Relaxed crystal structures

Lu2S3 (Pnma), relaxed in HSE06:
{"group": "Pnma", "cell": {"a": 10.421, "b": 3.783, "c": 10.382}, "sites": [["Lu", "4c", 0.0107, 0.25, 0.1872], ["Lu", "4c", 0.1917, 0.25, 0.5043], ["S", "4c", 0.1176, 0.25, 0.9447], ["S", "4c", 0.2741, 0.25, 0.1928], ["S", "4c", 0.454, 0.25, 0.8732]]}

LuHfNS2 (P21/c), relaxed in HSE06:
{"group": "P2_1/c", "cell": {"a": 8.09, "b": 6.497, "c": 6.813, "beta": 98.74}, "sites": [["Lu", "4e", 0.3599, 0.9488, 0.2518], ["Hf", "4e", 0.068, 0.1555, 0.853], ["N", "4e", 0.1067, 0.0877, 0.153], ["S", "4e", 0.1861, 0.6096, 0.1167], ["S", "4e", 0.424, 0.2234, 0.9708]]}

Lu2Sc2N2S3 (C2/m), relaxed in HSE06:
{"group": "C2/m", "cell": {"a": 12.501, "b": 3.652, "c": 10.056, "beta": 132.88}, "sites": [["Lu", "4i", 0.7169, 0, 0.1517], ["Sc", "4i", 0.1235, 0, 0.3536], ["N", "4i", 0.726, 0, 0.3705], ["S", "2a", 0, 0, 0], ["S", "4i", 0.4005, 0, 0.2198]]}

Lu4Hf3N4S6 (Pm), relaxed in HSE06:
{"group": "Pm", "cell": {"a": 6.398, "b": 3.736, "c": 13.139, "beta": 97.99}, "sites": [["Lu", "1a", 0.452, 0, 0.355], ["Lu", "1a", 0.8756, 0, 0.6467], ["Lu", "1b", 0.3785, 0.5, 0.6393], ["Lu", "1a", 0.2988, 0, 0.9075], ["Hf", "1a", 0.7318, 0, 0.16], ["Hf", "1b", 0.23, 0.5, 0.156], ["Hf", "1b", 0.9532, 0.5, 0.3439], ["N", "1a", 0.4141, 0, 0.1853], ["N", "1b", 0.8948, 0.5, 0.1873], ["N", "1a", 0.7967, 0, 0.3256], ["N", "1b", 0.264, 0.5, 0.3217], ["S", "1a", 0.0178, 0, 0.023], ["S", "1b", 0.5151, 0.5, 0.0053], ["S", "1a", 0.17, 0, 0.5239], ["S", "1b", 0.6848, 0.5, 0.5236], ["S", "1a", 0.5707, 0, 0.7576], ["S", "1b", 0.0861, 0.5, 0.767]]}

Lu4Hf3N4S6 (Pm), relaxed in PBEsol:
{"group": "Pm", "cell": {"a": 6.342, "b": 3.696, "c": 12.887, "beta": 98.36}, "sites": [["Lu", "1a", 0.452, 0, 0.355], ["Lu", "1a", 0.8745, 0, 0.6447], ["Lu", "1b", 0.3776, 0.5, 0.6375], ["Lu", "1a", 0.2976, 0, 0.9048], ["Hf", "1a", 0.7284, 0, 0.1559], ["Hf", "1b", 0.2263, 0.5, 0.1526], ["Hf", "1b", 0.9526, 0.5, 0.345], ["N", "1a", 0.4091, 0, 0.182], ["N", "1b", 0.8942, 0.5, 0.1844], ["N", "1a", 0.7933, 0, 0.3245], ["N", "1b", 0.2647, 0.5, 0.3213], ["S", "1a", 0.0102, 0, 0.0167], ["S", "1b", 0.5185, 0.5, 0.0028], ["S", "1a", 0.1666, 0, 0.5199], ["S", "1b", 0.6823, 0.5, 0.5198], ["S", "1a", 0.5723, 0, 0.7574], ["S", "1b", 0.085, 0.5, 0.7659]]}

LuSiNS2 (P21), relaxed in HSE06:
{"group": "P2_1", "cell": {"a": 5.414, "b": 5.048, "c": 13.216, "beta": 102.41}, "sites": [["Lu", "2a", 0.4219, 0.465, 0.3565], ["Lu", "2a", 0.9259, 0.9662, 0.3598], ["Si", "2a", 0.9297, 0.2499, 0.0507], ["Si", "2a", 0.6225, 0.7484, 0.0505], ["N", "2a", 0.8849, 0.5883, 0.0232], ["N", "2a", 0.6403, 0.0863, 0.0219], ["S", "2a", 0.1137, 0.1825, 0.2073], ["S", "2a", 0.6114, 0.7085, 0.2084], ["S", "2a", 0.9584, 0.466, 0.4216], ["S", "2a", 0.4584, 0.9655, 0.4213]]}

LuZrNS2 (P21/c), relaxed in HSE06:
{"group": "P2_1/c", "cell": {"a": 8.097, "b": 6.526, "c": 6.821, "beta": 98.9}, "sites": [["Lu", "4e", 0.3607, 0.9481, 0.2521], ["Zr", "4e", 0.0685, 0.1546, 0.8524], ["N", "4e", 0.1068, 0.0868, 0.152], ["S", "4e", 0.1875, 0.6108, 0.1134], ["S", "4e", 0.4243, 0.223, 0.9703]]}

CaLu2Hf4N4S6 (Pm), no spin, relaxed in HSE06:
{"group": "Pm", "cell": {"a": 6.464, "b": 3.685, "c": 12.926, "beta": 98.07}, "sites": [["Hf", "1a", 0.452, 0, 0.355], ["Ca", "1a", 0.8609, 0, 0.6462], ["Lu", "1b", 0.3667, 0.5, 0.6367], ["Hf", "1a", 0.2861, 0, 0.9003], ["Lu", "1a", 0.7304, 0, 0.1548], ["Hf", "1b", 0.2245, 0.5, 0.1612], ["Hf", "1b", 0.9484, 0.5, 0.3533], ["N", "1a", 0.3945, 0, 0.1934], ["N", "1b", 0.9166, 0.5, 0.1941], ["N", "1a", 0.7753, 0, 0.3336], ["N", "1b", 0.2773, 0.5, 0.3317], ["S", "1a", 0.0227, 0, 0.0106], ["S", "1b", 0.4964, 0.5, -0.003], ["S", "1a", 0.1598, 0, 0.5165], ["S", "1b", 0.6557, 0.5, 0.5152], ["S", "1a", 0.5472, 0, 0.7627], ["S", "1b", 0.0922, 0.5, 0.7787]]}

LuZrNS2 (P4/nmm), relaxed in HSE06:
{"group": "P4/nmm", "origin": 2, "cell": {"a": 3.736, "c": 13.658}, "sites": [["Lu", "2c", 0.25, 0.25, 0.6274], ["Zr", "2c", 0.25, 0.25, 0.0725], ["N", "2a", 0.75, 0.25, 0], ["S", "2c", 0.25, 0.25, 0.8068], ["S", "2c", 0.25, 0.25, 0.4121]]}
